Relaxed structures from a DFT study of MoO2Br adsorbed on Si-terminated tetragonal MoSi2(112)

They can include metastable forms and reference structures, such as a clean host or a free molecule. Learned potentials proposed many of the starting structures, and made any amorphous part.

A slab (BrMo25O2Si60), relaxed in rev-vdW-DF2 with the first 48 atoms held:
88
Lattice="12.8556 0 0 -3.222 9.6417 0 0 0 25" pbc="T T F"
Si 3.178 3.18 6
Si 9.606 3.18 6
Si -0.039 6.394 6
Si 6.389 6.394 6
Si 3.172 9.608 6
Si 9.6 9.608 6
Si 5.609 2.397 6.673
Si 12.036 2.397 6.673
Si 2.392 5.611 6.673
Si 8.82 5.611 6.673
Si -0.825 8.825 6.673
Si 5.603 8.825 6.673
Mo 1.581 1.583 7.321
Mo 8.009 1.583 7.321
Mo 4.793 4.797 7.321
Mo 11.22 4.797 7.321
Mo 1.576 8.011 7.321
Mo 8.004 8.011 7.321
Si 3.982 0.769 7.968
Si 10.41 0.769 7.968
Si 0.765 3.983 7.968
Si 7.193 3.983 7.968
Si 3.977 7.197 7.968
Si 10.404 7.197 7.968
Si 3.196 3.199 8.641
Si 9.624 3.199 8.641
Si -0.02 6.413 8.641
Si 6.407 6.413 8.641
Si 3.191 9.627 8.641
Si 9.619 9.627 8.641
Mo 5.597 2.385 9.289
Mo 12.024 2.385 9.289
Mo 2.38 5.599 9.289
Mo 8.808 5.599 9.289
Mo -0.836 8.813 9.289
Mo 5.591 8.813 9.289
Si 1.57 1.571 9.937
Si 7.997 1.571 9.937
Si 4.781 4.785 9.937
Si 11.209 4.785 9.937
Si 1.564 7.999 9.937
Si 7.992 7.999 9.937
Si 4 0.787 10.609
Si 10.428 0.787 10.609
Si 0.784 4.001 10.609
Si 7.212 4.001 10.609
Si 3.995 7.215 10.609
Si 10.423 7.215 10.609
Mo 6.405 6.404 11.242
Mo 3.19 3.189 11.269
Mo 9.612 3.196 11.274
Mo -0.031 6.403 11.278
Mo 3.184 9.613 11.291
Mo 9.613 9.617 11.288
Si 5.609 2.399 11.846
Si 8.83 5.602 11.847
Si 12.037 2.408 11.871
Si 2.381 5.618 11.855
Si -0.863 8.842 11.894
Si 5.603 8.816 11.859
Si 7.991 8.025 12.532
Si 1.622 1.611 12.708
Si 8.017 1.566 12.736
Si 4.8 4.767 12.696
Si 11.191 4.798 12.678
Si 1.63 7.97 12.651
Mo 4.036 0.823 13.174
Mo 10.42 0.774 13.175
Mo 0.805 4.041 13.166
Mo 7.242 4.012 13.176
Mo 4.038 7.231 13.179
Mo 10.416 7.205 13.213
Si 6.405 6.381 13.796
Si -0.099 0.298 13.864
Si 3.217 3.134 13.886
Si 9.62 3.159 13.873
Si -0.097 6.248 13.916
Si 3.195 9.581 13.894
Si 5.843 2.322 14.323
Si 2.699 5.469 14.321
Si -0.188 8.537 14.311
Si -0.857 2.597 14.399
Si 8.796 5.609 14.467
Si 5.649 8.883 14.506
O -2.879 8.638 14.869
Mo 8.01 8.023 15.008
O 6.344 8.405 15.979
Br 8.771 6.015 16.817

A slab (BrMo25O2Si60), relaxed in rev-vdW-DF2 with the first 48 atoms held:
88
Lattice="12.8556 0 0 -3.222 9.6417 0 0 0 25" pbc="T T F"
Si 3.178 3.18 6
Si 9.606 3.18 6
Si -0.039 6.394 6
Si 6.389 6.394 6
Si 3.172 9.608 6
Si 9.6 9.608 6
Si 5.609 2.397 6.673
Si 12.036 2.397 6.673
Si 2.392 5.611 6.673
Si 8.82 5.611 6.673
Si -0.825 8.825 6.673
Si 5.603 8.825 6.673
Mo 1.581 1.583 7.321
Mo 8.009 1.583 7.321
Mo 4.793 4.797 7.321
Mo 11.22 4.797 7.321
Mo 1.576 8.011 7.321
Mo 8.004 8.011 7.321
Si 3.982 0.769 7.968
Si 10.41 0.769 7.968
Si 0.765 3.983 7.968
Si 7.193 3.983 7.968
Si 3.977 7.197 7.968
Si 10.404 7.197 7.968
Si 3.196 3.199 8.641
Si 9.624 3.199 8.641
Si -0.02 6.413 8.641
Si 6.407 6.413 8.641
Si 3.191 9.627 8.641
Si 9.619 9.627 8.641
Mo 5.597 2.385 9.289
Mo 12.024 2.385 9.289
Mo 2.38 5.599 9.289
Mo 8.808 5.599 9.289
Mo -0.836 8.813 9.289
Mo 5.591 8.813 9.289
Si 1.57 1.571 9.937
Si 7.997 1.571 9.937
Si 4.781 4.785 9.937
Si 11.209 4.785 9.937
Si 1.564 7.999 9.937
Si 7.992 7.999 9.937
Si 4 0.787 10.609
Si 10.428 0.787 10.609
Si 0.784 4.001 10.609
Si 7.212 4.001 10.609
Si 3.995 7.215 10.609
Si 10.423 7.215 10.609
Mo 3.189 3.188 11.242
Mo 9.623 3.187 11.26
Mo -0.018 6.408 11.289
Mo 6.394 6.397 11.287
Mo 3.182 9.638 11.286
Mo 9.606 9.617 11.265
Si 5.589 2.418 11.848
Si 12.038 2.398 11.844
Si 2.417 5.589 11.847
Si 8.818 5.607 11.848
Si -0.815 8.82 11.847
Si 5.592 8.832 11.847
Si 4.767 4.769 12.635
Si 1.568 1.581 12.706
Si 8.014 1.588 12.737
Si 11.212 4.79 12.737
Si 1.58 8.012 12.737
Si 8.016 8.014 12.69
Mo 7.216 4.023 13.148
Mo 4.021 7.21 13.148
Mo 4.017 0.8 13.165
Mo 10.446 0.816 13.179
Mo 0.805 4.006 13.16
Mo -2.419 7.241 13.18
Si 3.162 3.159 13.859
Si 9.604 3.198 13.867
Si -0.08 6.421 13.885
Si 3.213 9.552 13.887
Si 9.578 9.626 13.867
Si 6.392 6.361 13.96
Si -0.77 2.484 14.323
Si 8.879 5.649 14.326
Si 5.791 8.748 14.313
Si -0.878 9.025 14.316
Si 5.83 2.253 14.38
Si 2.258 5.815 14.378
Mo 4.816 4.811 15.245
O 5.528 3.097 15.799
O 3.093 5.514 15.798
Br 6.001 6.064 17.099

A slab (BrMo25O2Si60), relaxed in rev-vdW-DF2 with the first 48 atoms held:
88
Lattice="12.8556 0 0 -3.222 9.6417 0 0 0 25" pbc="T T F"
Si 3.178 3.18 6
Si 9.606 3.18 6
Si -0.039 6.394 6
Si 6.389 6.394 6
Si 3.172 9.608 6
Si 9.6 9.608 6
Si 5.609 2.397 6.673
Si 12.036 2.397 6.673
Si 2.392 5.611 6.673
Si 8.82 5.611 6.673
Si -0.825 8.825 6.673
Si 5.603 8.825 6.673
Mo 1.581 1.583 7.321
Mo 8.009 1.583 7.321
Mo 4.793 4.797 7.321
Mo 11.22 4.797 7.321
Mo 1.576 8.011 7.321
Mo 8.004 8.011 7.321
Si 3.982 0.769 7.968
Si 10.41 0.769 7.968
Si 0.765 3.983 7.968
Si 7.193 3.983 7.968
Si 3.977 7.197 7.968
Si 10.404 7.197 7.968
Si 3.196 3.199 8.641
Si 9.624 3.199 8.641
Si -0.02 6.413 8.641
Si 6.407 6.413 8.641
Si 3.191 9.627 8.641
Si 9.619 9.627 8.641
Mo 5.597 2.385 9.289
Mo 12.024 2.385 9.289
Mo 2.38 5.599 9.289
Mo 8.808 5.599 9.289
Mo -0.836 8.813 9.289
Mo 5.591 8.813 9.289
Si 1.57 1.571 9.937
Si 7.997 1.571 9.937
Si 4.781 4.785 9.937
Si 11.209 4.785 9.937
Si 1.564 7.999 9.937
Si 7.992 7.999 9.937
Si 4 0.787 10.609
Si 10.428 0.787 10.609
Si 0.784 4.001 10.609
Si 7.212 4.001 10.609
Si 3.995 7.215 10.609
Si 10.423 7.215 10.609
Mo 9.616 3.188 11.242
Mo 3.196 3.187 11.26
Mo -0.033 6.397 11.288
Mo 6.41 6.408 11.289
Mo 3.178 9.617 11.265
Mo 9.609 9.638 11.286
Si 5.612 2.396 11.844
Si 12.015 2.418 11.848
Si 2.391 5.608 11.848
Si 8.844 5.59 11.847
Si -0.836 8.832 11.847
Si 5.613 8.82 11.847
Si 11.193 4.77 12.635
Si 1.586 1.589 12.734
Si 7.995 1.581 12.707
Si 4.783 4.791 12.734
Si 1.587 8.016 12.69
Si 8.007 8.012 12.74
Mo 0.789 4.024 13.148
Mo -2.406 7.21 13.147
Mo 4.017 0.818 13.179
Mo 10.446 0.8 13.164
Mo 7.232 4.006 13.159
Mo 4.009 7.241 13.18
Si 3.171 3.202 13.867
Si 9.589 3.159 13.858
Si 6.344 6.423 13.885
Si 3.144 9.63 13.868
Si 9.641 9.552 13.888
Si -0.038 6.362 13.961
Si 5.632 2.511 14.323
Si 2.443 5.658 14.327
Si -0.641 8.752 14.313
Si 5.535 9.043 14.315
Si -0.599 2.255 14.38
Si 8.68 5.819 14.377
Mo 11.241 4.811 15.245
O -0.904 3.098 15.8
O 9.518 5.515 15.795
Br -0.436 6.07 17.1

A slab (BrMo25O2Si60), relaxed in rev-vdW-DF2 with the first 48 atoms held:
88
Lattice="12.8556 0 0 -3.222 9.6417 0 0 0 25" pbc="T T F"
Si 3.178 3.18 6
Si 9.606 3.18 6
Si -0.039 6.394 6
Si 6.389 6.394 6
Si 3.172 9.608 6
Si 9.6 9.608 6
Si 5.609 2.397 6.673
Si 12.036 2.397 6.673
Si 2.392 5.611 6.673
Si 8.82 5.611 6.673
Si -0.825 8.825 6.673
Si 5.603 8.825 6.673
Mo 1.581 1.583 7.321
Mo 8.009 1.583 7.321
Mo 4.793 4.797 7.321
Mo 11.22 4.797 7.321
Mo 1.576 8.011 7.321
Mo 8.004 8.011 7.321
Si 3.982 0.769 7.968
Si 10.41 0.769 7.968
Si 0.765 3.983 7.968
Si 7.193 3.983 7.968
Si 3.977 7.197 7.968
Si 10.404 7.197 7.968
Si 3.196 3.199 8.641
Si 9.624 3.199 8.641
Si -0.02 6.413 8.641
Si 6.407 6.413 8.641
Si 3.191 9.627 8.641
Si 9.619 9.627 8.641
Mo 5.597 2.385 9.289
Mo 12.024 2.385 9.289
Mo 2.38 5.599 9.289
Mo 8.808 5.599 9.289
Mo -0.836 8.813 9.289
Mo 5.591 8.813 9.289
Si 1.57 1.571 9.937
Si 7.997 1.571 9.937
Si 4.781 4.785 9.937
Si 11.209 4.785 9.937
Si 1.564 7.999 9.937
Si 7.992 7.999 9.937
Si 4 0.787 10.609
Si 10.428 0.787 10.609
Si 0.784 4.001 10.609
Si 7.212 4.001 10.609
Si 3.995 7.215 10.609
Si 10.423 7.215 10.609
Mo 6.4 6.402 11.242
Mo 3.183 3.189 11.265
Mo 9.614 3.21 11.286
Mo -0.021 6.401 11.261
Mo 3.194 9.622 11.289
Mo 9.605 9.611 11.288
Si 5.619 2.392 11.847
Si 12.025 2.403 11.847
Si 2.395 5.609 11.844
Si 8.799 5.632 11.848
Si -0.826 8.821 11.848
Si 5.627 8.804 11.847
Si 7.977 7.983 12.636
Si 1.593 1.587 12.69
Si 8.011 1.585 12.74
Si 4.778 4.796 12.707
Si 11.225 4.802 12.735
Si 1.566 8.005 12.734
Mo 10.454 0.783 13.147
Mo 10.427 7.237 13.148
Mo 4.014 0.812 13.18
Mo 0.801 4.029 13.179
Mo 7.229 4.015 13.164
Mo 4.016 7.22 13.159
Si 9.645 3.126 13.886
Si 3.15 3.201 13.868
Si -0.046 6.415 13.868
Si 6.372 6.373 13.858
Si 3.128 9.635 13.885
Si 9.6 9.579 13.961
Si -0.643 2.33 14.315
Si 5.541 2.613 14.315
Si 2.415 5.727 14.322
Si -0.779 8.878 14.327
Si 9.037 5.47 14.381
Si 5.465 9.032 14.377
Mo 8.024 8.026 15.247
O 8.735 6.312 15.801
O 6.301 8.73 15.797
Br 9.21 9.279 17.1
